Computed properties of FrPbSb (C2/m)

The starting structure is a guess, made by putting other elements into another crystal's structure, with its cell estimated from like compounds, by learned potentials and a fit to DFT's volumes.

The geometry is from r2SCAN (our DFT code, 500 eV cutoff) under symmetry constraints. Values from PBEsol (our DFT code) and the machine-learned potential PET-MAD-S 1.6 follow a separate relaxation.

Computing times, on virtual CPUs of a shared AMD EPYC server
Method | k-points | One run
r2SCAN (our DFT code) | 8×8×8 | 2.2 min on 2 CPUs
r2SCAN (VASP) | 8×8×8 | not given
PBEsol (our DFT code) | 8×8×8 | 3.3 min on 2 CPUs
r2SCAN+SOC (our DFT code) | 8×8×8 | 4.3 min on 6 CPUs
HSE06 (our DFT code) | 8×8×8 | 1.7 min on 16 CPUs
HISS (our DFT code) | 8×8×8 | 98 s on 16 CPUs
PET-MAD-S 1.6 | n/a | under 1 s on 1 CPU
One run is the wall time to compute the 6-atom cell from scratch, at fixed geometry with those k-points, plus any analysis of its bands, orbitals and charges, which differs between methods.

The density of states is a broadened average over interpolated bands, and can be 20% or more from the value at the Fermi level itself.

data_FrPbSb
_symmetry_space_group_name_H-M 'C2/m'
_symmetry_Int_Tables_number 12
_cell_length_a 14.579
_cell_length_b 4.639
_cell_length_c 9.29
_cell_angle_alpha 90
_cell_angle_beta 121.02
_cell_angle_gamma 90
loop_
_atom_site_label
_atom_site_fract_x
_atom_site_fract_y
_atom_site_fract_z
Sb1 0.3119 0 0.2563
Pb1 0.6673 0 0.0592
Fr1 0.0589 0 0.3294

Property | Method and value
Formation energy (eV/atom) | r2SCAN gives −0.440, PBEsol gives −0.284, PET-MAD-S 1.6 gives −0.438
Volume per atom (Å³) | r2SCAN gives 44.87, PBEsol gives 42.04, PET-MAD-S 1.6 gives 45.68
Bulk modulus (GPa) | PET-MAD-S 1.6 gives 13
Density of states at E_F (states/eV per atom) | r2SCAN gives 0.14, PBEsol gives 0.18

It has no band gap in r2SCAN. It has none in HSE06 or HISS either.

At 0 K, PET-MAD-S 1.6 finds no imaginary vibration in a supercell of 48 atoms.